Relaxed structures: Ia-3 Sc2O3(110) on F-43m AlP(110)

2 cells of Sc2O3(110) on 6 of AlP(110), with [001] along [1-1-1]; the film is strained by −3.8% and −3.8% in the plane and +3.6% along its normal. The learned potential PET-MAD placed the film on the substrate, for up to three pairs of terminations. DFT then relaxed up to 6 Å on each side of the interface, with the rest of the substrate held and the rest of the film rigid, and the same atoms of each slab alone.

The strained slab of Ia-3 Sc2O3(110) alone (144 O and 96 Sc atoms), relaxed in r2SCAN+rVV10:
240
Lattice="7.7267 5.4636 0 -7.7267 10.9272 0 0 0 33.6" pbc="T T F"
O 1.962 6.703 6.671
O -5.765 9.435 6.671
O -0.401 0.868 6.809
O 3.947 4.231 6.753
O -3.779 6.963 6.754
O 4.111 8.486 6.841
O -0.401 9.064 6.809
O -3.615 11.218 6.841
Sc 3.696 10.444 6.893
Sc -4.031 13.176 6.893
Sc 1.891 4.752 7.07
Sc 5.827 7.501 7.13
Sc -1.899 10.233 7.13
Sc 1.891 12.948 7.07
O 1.844 2.648 7.281
O -0.121 5.156 7.255
Sc 0.125 7.231 7.284
O 1.844 10.844 7.28
O -0.121 13.352 7.255
Sc 0.125 15.426 7.284
Sc 3.013 7.332 8.302
Sc -4.713 10.064 8.303
O -0.982 2.937 8.626
O 4.925 6.54 8.613
O -2.801 9.271 8.613
O -0.982 11.132 8.625
Sc 0.713 1.806 8.709
Sc 4.515 4.532 8.727
O -3.156 5.134 8.663
Sc -3.212 7.264 8.727
Sc 0.713 10.002 8.709
O -3.156 13.329 8.663
O 2.56 5.307 8.897
O -1.215 7.006 8.927
O -5.167 8.039 8.897
O 1.198 8.041 8.871
O -6.528 10.773 8.871
O -1.215 15.202 8.927
Sc -1.079 4.939 9.026
Sc -1.079 13.134 9.026
O 1.895 2.605 10.206
O 1.895 10.801 10.206
Sc 5.601 7.618 10.31
O 3.558 8.127 10.291
Sc -2.126 10.35 10.311
O -4.169 10.859 10.291
O 0.299 5.444 10.49
O 0.299 13.639 10.49
O -0.328 1.281 10.61
Sc -0.012 7.466 10.56
O -0.328 9.477 10.61
Sc 3.84 10.188 10.575
Sc -3.886 12.92 10.575
Sc -0.012 15.662 10.56
O 4.121 4.075 10.79
Sc 2.08 4.58 10.817
O -3.606 6.806 10.79
Sc 2.08 12.775 10.817
O -1.938 4.109 10.889
O -1.938 12.304 10.889
Sc 1.069 1.819 12.068
Sc 1.069 10.015 12.068
O -1.226 6.878 12.184
O 5.142 6.91 12.206
O 1.163 7.928 12.221
O -2.585 9.642 12.206
O -6.563 10.66 12.221
O -1.227 15.074 12.184
Sc -0.738 4.905 12.341
Sc 3.182 7.677 12.341
Sc -4.545 10.409 12.341
Sc -0.738 13.1 12.341
O 0.962 3.787 12.498
O 2.748 5.691 12.462
O -4.978 8.422 12.462
O 3.111 9.783 12.475
O 0.962 11.982 12.498
O -4.615 12.514 12.475
Sc 4.681 4.906 12.614
Sc -3.046 7.637 12.614
O -1.884 4.034 13.813
O -1.884 12.229 13.813
O 0.099 1.565 13.904
Sc -0.106 7.66 13.875
O 0.099 9.761 13.904
Sc -0.106 15.855 13.875
O 3.714 3.769 14.077
Sc 1.91 4.729 14.144
O -4.013 6.5 14.077
Sc 5.774 7.461 14.142
Sc -1.953 10.193 14.142
Sc 1.91 12.924 14.144
O 0.109 5.692 14.212
O 0.109 13.888 14.212
O 3.722 7.895 14.382
Sc 3.931 9.996 14.412
O -4.005 10.627 14.382
Sc -3.795 12.727 14.412
O 5.708 5.426 14.473
O -2.018 8.158 14.473
Sc -0.859 4.552 15.67
Sc -0.859 12.748 15.67
O 1.075 3.769 15.824
O 2.862 5.674 15.788
O 0.712 7.873 15.811
O -4.864 8.406 15.788
O -7.015 10.605 15.811
O 1.075 11.964 15.824
Sc 0.641 1.782 15.945
Sc 4.562 4.557 15.945
Sc -3.165 7.288 15.945
Sc 0.641 9.977 15.945
O -1.319 2.548 16.079
O -2.678 5.312 16.101
O 2.66 9.727 16.066
O -1.319 10.743 16.079
O -5.066 12.459 16.066
O -2.678 13.507 16.101
Sc 2.754 7.642 16.218
Sc -4.973 10.373 16.218
O 5.764 5.345 17.417
O -1.963 8.077 17.417
Sc 1.754 4.877 17.478
O -0.293 5.383 17.507
Sc 1.754 13.073 17.478
O -0.292 13.578 17.507
Sc -0.019 7.461 17.747
O 4.148 8.175 17.68
Sc 3.845 10.194 17.748
O -3.579 10.906 17.68
Sc -3.882 12.926 17.748
Sc -0.019 15.656 17.747
O 3.538 4.017 17.816
O -4.189 6.749 17.816
O 0.253 1.345 17.986
Sc 5.933 7.312 18.016
O 0.253 9.54 17.986
Sc -1.794 10.044 18.016
O 1.923 6.846 18.078
O -5.804 9.577 18.078
Sc 4.932 4.551 19.275
Sc -2.794 7.283 19.275
O 1.279 4.178 19.414
O -2.7 5.196 19.429
O 2.637 9.61 19.392
O -5.09 12.342 19.392
O 1.279 12.373 19.414
O -2.7 13.391 19.429
Sc -0.681 4.945 19.549
Sc 3.126 7.637 19.549
Sc -4.601 10.369 19.549
Sc -0.681 13.141 19.549
O -1.115 2.959 19.67
O 4.825 6.518 19.706
O -0.752 7.051 19.683
O -2.901 9.25 19.706
O -1.115 11.154 19.67
O -0.752 15.246 19.683
Sc 0.818 2.174 19.822
Sc 0.818 10.369 19.822
O 1.979 6.765 21.021
O -5.748 9.497 21.021
O 3.963 4.297 21.112
O -3.764 7.029 21.112
Sc 3.757 10.392 21.083
Sc -3.97 13.124 21.083
O -0.15 1.037 21.285
O -0.15 9.232 21.285
Sc 1.911 4.729 21.35
Sc 5.774 7.461 21.352
O 3.972 8.424 21.42
Sc -1.953 10.193 21.352
O -3.754 11.156 21.42
Sc 1.911 12.925 21.35
O -0.141 5.163 21.59
Sc 0.068 7.264 21.62
O -0.141 13.358 21.59
Sc 0.068 15.459 21.62
O 1.845 2.694 21.68
O 1.845 10.889 21.68
Sc 2.99 7.269 22.855
Sc -4.736 10.001 22.855
O -0.992 2.947 22.972
O -3.124 5.14 22.988
O 4.944 6.49 23.004
O -2.783 9.222 23.004
O -0.992 11.142 22.972
O -3.124 13.335 22.988
Sc 0.703 1.805 23.133
Sc 4.508 4.514 23.111
Sc -3.219 7.246 23.111
Sc 0.703 10 23.133
O 2.532 5.275 23.302
O -1.202 6.996 23.273
O -5.194 8.007 23.302
O 1.18 8.025 23.303
O -6.546 10.757 23.303
O -1.202 15.192 23.273
Sc -1.102 4.923 23.379
Sc -1.102 13.118 23.379
O 1.93 2.624 24.614
Sc 5.64 7.601 24.633
O 3.592 8.136 24.639
Sc -2.087 10.332 24.633
O 1.93 10.819 24.614
O -4.135 10.867 24.639
O 0.291 5.441 24.9
Sc 3.869 10.205 24.942
Sc -3.858 12.937 24.942
O 0.291 13.636 24.9
O -0.309 1.297 24.971
Sc -0.016 7.488 25.035
O -0.309 9.493 24.971
Sc -0.016 15.683 25.035
O 4.169 4.1 25.135
O -3.558 6.832 25.135
O -1.928 4.106 25.247
O -1.928 12.301 25.247
Sc 2.086 4.594 25.31
Sc 2.086 12.789 25.31
Sc 1.19 1.815 26.368
Sc 1.19 10.01 26.368
O 5.159 6.939 26.538
O 1.232 7.982 26.496
O -2.568 9.671 26.538
O -6.495 10.714 26.496
Sc -0.71 4.879 26.569
Sc 3.181 7.692 26.581
Sc -4.545 10.424 26.581
Sc -0.71 13.075 26.569
O -1.249 6.767 26.75
O -1.249 14.962 26.75
Sc 4.766 5.059 26.785
O 2.854 5.66 26.841
Sc -2.961 7.791 26.785
O -4.873 8.392 26.841
O 3.195 9.755 26.81
O -4.532 12.487 26.81
O 0.78 3.675 26.915
O 0.78 11.87 26.915
